Relaxed structures from a DFT study of these cases:
- In in place of one Mo atom in the top plane of the Mo(100) surface
- In in place of one Mo atom 1.4 Å below the Mo(100) surface
- In in place of one Mo atom 3.0 Å below the Mo(100) surface
- In in place of one Mo atom 4.6 Å below the Mo(100) surface

They can include metastable forms, forms that only their symmetry keeps from distorting, and reference structures, such as a clean host or a free molecule. Many lattices were held, and may come from another functional. Learned potentials proposed many of the starting structures, and made any amorphous part.

A slab (1 In and 55 Mo atoms), relaxed in rev-vdW-DF2 with the first 16 atoms held:
56
Lattice="8.9059 0 0 0 8.9059 0 0 0 22.9" pbc="T T F"
Mo 2.227 0 5.5
Mo 6.679 0 5.5
Mo 0 2.227 5.5
Mo 4.453 2.227 5.5
Mo 2.227 4.453 5.5
Mo 6.679 4.453 5.5
Mo 0 6.679 5.5
Mo 4.453 6.679 5.5
Mo 0 0 7.074
Mo 4.453 0 7.074
Mo 2.227 2.227 7.074
Mo 6.679 2.227 7.074
Mo 0 4.453 7.074
Mo 4.453 4.453 7.074
Mo 2.227 6.679 7.074
Mo 6.679 6.679 7.074
Mo 2.227 0 8.617
Mo 6.679 0 8.617
Mo 0 2.226 8.617
Mo 4.453 2.226 8.624
Mo 2.227 4.453 8.617
Mo 6.679 4.453 8.617
Mo 0 6.679 8.624
Mo 4.453 6.679 8.639
Mo 2.23 2.226 10.216
Mo 6.676 2.226 10.216
Mo 0 4.457 10.216
Mo 4.453 4.463 10.216
Mo 2.236 6.679 10.216
Mo 6.67 6.679 10.216
Mo 0 8.902 10.216
Mo 4.453 8.896 10.216
Mo 0 2.226 11.756
Mo 4.453 2.226 11.759
Mo 2.227 4.454 11.76
Mo 6.679 4.454 11.76
Mo 0 6.679 11.759
Mo 4.453 6.679 11.82
Mo 2.227 8.905 11.76
Mo 6.679 8.905 11.76
Mo 0 0.004 13.392
Mo 4.453 0.026 13.368
Mo 2.223 2.226 13.391
Mo 6.683 2.226 13.392
Mo 0 4.449 13.392
Mo 4.453 4.426 13.367
Mo 2.2 6.679 13.367
Mo 6.706 6.679 13.368
Mo 0.002 2.228 14.75
Mo 4.453 2.228 14.755
Mo 2.227 4.452 14.76
Mo 6.676 4.454 14.76
Mo 0.002 6.679 14.755
Mo 2.227 8.903 14.76
Mo 6.676 8.902 14.76
In 4.452 6.677 15.306

A slab (1 In and 55 Mo atoms), relaxed in rev-vdW-DF2 with the first 16 atoms held:
56
Lattice="8.9059 0 0 0 8.9059 0 0 0 22.9" pbc="T T F"
Mo 2.227 0 5.5
Mo 6.679 0 5.5
Mo 0 2.227 5.5
Mo 4.453 2.227 5.5
Mo 2.227 4.453 5.5
Mo 6.679 4.453 5.5
Mo 0 6.679 5.5
Mo 4.453 6.679 5.5
Mo 0 0 7.074
Mo 4.453 0 7.074
Mo 2.227 2.227 7.074
Mo 6.679 2.227 7.074
Mo 0 4.453 7.074
Mo 4.453 4.453 7.074
Mo 2.227 6.679 7.074
Mo 6.679 6.679 7.074
Mo 2.227 0.006 8.624
Mo 6.68 0.002 8.632
Mo 0.006 2.226 8.624
Mo 4.447 2.227 8.624
Mo 2.227 4.447 8.625
Mo 6.679 4.451 8.632
Mo 0.002 6.68 8.632
Mo 4.451 6.679 8.632
Mo 0.003 0.003 10.206
Mo 4.45 0.003 10.207
Mo 2.226 2.226 10.246
Mo 6.679 2.227 10.184
Mo 0.003 4.45 10.207
Mo 4.45 4.45 10.207
Mo 2.226 6.679 10.184
Mo 6.679 6.679 10.192
Mo 2.226 0.013 11.779
Mo 0.013 2.226 11.778
Mo 4.44 2.226 11.779
Mo 2.227 4.44 11.778
Mo 6.68 4.494 11.786
Mo 4.494 6.68 11.785
Mo 8.866 6.68 11.785
Mo 6.68 8.866 11.785
Mo 6.679 2.226 13.193
Mo 2.227 6.679 13.194
Mo 0.033 0.032 13.402
Mo 4.421 0.031 13.401
Mo 0.033 4.421 13.401
Mo 4.42 4.421 13.4
Mo 6.68 6.679 13.396
In 2.226 2.225 13.852
Mo 6.677 0.116 14.821
Mo 6.683 4.334 14.825
Mo 0.117 6.676 14.821
Mo 4.336 6.679 14.823
Mo 4.963 2.228 14.945
Mo 8.395 2.232 14.946
Mo 2.227 4.961 14.943
Mo 2.231 8.395 14.946

A slab (1 In and 55 Mo atoms), relaxed in rev-vdW-DF2 with the first 16 atoms held:
56
Lattice="8.9059 0 0 0 8.9059 0 0 0 22.9" pbc="T T F"
Mo 2.227 0 5.5
Mo 6.679 0 5.5
Mo 0 2.227 5.5
Mo 4.453 2.227 5.5
Mo 2.227 4.453 5.5
Mo 6.679 4.453 5.5
Mo 0 6.679 5.5
Mo 4.453 6.679 5.5
Mo 0 0 7.074
Mo 4.453 0 7.074
Mo 2.227 2.227 7.074
Mo 6.679 2.227 7.074
Mo 0 4.453 7.074
Mo 4.453 4.453 7.074
Mo 2.227 6.679 7.074
Mo 6.679 6.679 7.074
Mo 2.228 0 8.634
Mo 6.681 0 8.631
Mo 0.002 2.221 8.623
Mo 4.448 2.224 8.626
Mo 2.227 4.453 8.636
Mo 0.002 6.684 8.623
Mo 4.448 6.682 8.626
Mo 6.681 4.453 8.651
Mo 0.013 0 10.221
Mo 4.438 0 10.22
Mo 2.228 2.214 10.222
Mo 6.678 2.164 10.182
Mo 0.065 4.453 10.182
Mo 4.392 4.453 10.18
Mo 2.228 6.692 10.222
Mo 6.678 6.742 10.182
Mo 2.221 0 11.796
Mo 6.688 0 11.786
Mo 4.452 2.226 11.795
Mo 8.898 2.231 11.779
Mo 2.233 4.453 11.798
In 6.685 4.453 11.768
Mo 4.452 6.68 11.795
Mo 8.898 6.675 11.779
Mo 0.003 0 13.412
Mo 4.476 0 13.383
Mo 2.201 2.227 13.395
Mo 6.68 2.178 13.439
Mo 0.057 4.453 13.444
Mo 4.426 4.453 13.437
Mo 2.202 6.679 13.394
Mo 6.679 6.729 13.439
Mo 4.22 2.184 14.845
Mo 8.806 2.204 14.808
Mo 6.818 4.452 14.782
Mo 4.22 6.724 14.845
Mo 8.806 6.705 14.809
Mo 2.453 8.904 14.844
Mo 6.794 8.904 14.846
Mo 2.425 4.452 14.871

A slab (1 In and 55 Mo atoms), relaxed in rev-vdW-DF2 with the first 16 atoms held:
56
Lattice="8.9059 0 0 0 8.9059 0 0 0 22.9" pbc="T T F"
Mo 2.227 0 5.5
Mo 6.679 0 5.5
Mo 0 2.227 5.5
Mo 4.453 2.227 5.5
Mo 2.227 4.453 5.5
Mo 6.679 4.453 5.5
Mo 0 6.679 5.5
Mo 4.453 6.679 5.5
Mo 0 0 7.074
Mo 4.453 0 7.074
Mo 2.227 2.227 7.074
Mo 6.679 2.227 7.074
Mo 0 4.453 7.074
Mo 4.453 4.453 7.074
Mo 2.227 6.679 7.074
Mo 6.679 6.679 7.074
Mo 2.284 0 8.595
Mo 6.625 0 8.597
Mo 4.452 2.238 8.636
Mo 8.904 2.282 8.595
Mo 2.239 4.453 8.637
Mo 6.671 4.453 8.635
Mo 8.904 6.624 8.595
Mo 4.452 6.668 8.636
In 0.004 0 10.23
Mo 4.457 0 10.226
Mo 2.216 2.22 10.22
Mo 6.683 2.221 10.223
Mo 4.454 4.453 10.226
Mo 8.903 4.453 10.231
Mo 2.216 6.687 10.221
Mo 6.683 6.685 10.223
Mo 2.305 0 11.837
Mo 4.448 2.237 11.793
Mo 8.9 2.299 11.845
Mo 2.242 4.453 11.787
Mo 6.669 4.453 11.801
Mo 8.9 6.607 11.845
Mo 4.448 6.669 11.792
Mo 6.631 0 11.854
Mo 0.027 0 13.352
Mo 4.465 0 13.403
Mo 2.212 2.235 13.402
Mo 6.638 2.239 13.404
Mo 0.037 4.453 13.418
Mo 4.461 4.453 13.396
Mo 2.213 6.672 13.403
Mo 6.638 6.668 13.403
Mo 2.404 0.004 14.839
Mo 4.254 2.202 14.828
Mo 2.414 4.454 14.822
Mo 6.903 4.454 14.843
Mo 4.255 6.703 14.827
Mo 6.964 0 14.854
Mo 8.663 2.183 14.852
Mo 8.664 6.719 14.851
